Relaxed crystal structures

YbPt2 (Fd-3m), relaxed in r2SCAN:
{"group": "Fd-3m", "origin": 2, "cell": {"a": 7.617}, "sites": [["Yb", "8a", 0.125, 0.125, 0.125], ["Pt", "16d", 0.5, 0.5, 0.5]]}

YbPo2 (I4/mcm), relaxed in r2SCAN:
{"group": "I4/mcm", "cell": {"a": 7.071, "c": 7.989}, "sites": [["Yb", "4a", 0, 0, 0.25], ["Po", "8h", 0.1535, 0.6535, 0]]}

YbPt2 (P6/mmm), relaxed in r2SCAN:
{"group": "P6/mmm", "cell": {"a": 4.344, "c": 3.794}, "sites": [["Yb", "1a", 0, 0, 0], ["Pt", "2d", "1/3", "2/3", 0.5]]}

YbAs2 (Cmcm), relaxed in r2SCAN:
{"group": "Cmcm", "cell": {"a": 4.056, "b": 15.828, "c": 3.931}, "sites": [["Yb", "4c", 0, 0.1091, 0.25], ["As", "4c", 0, 0.4488, 0.25], ["As", "4c", 0, 0.7477, 0.25]]}
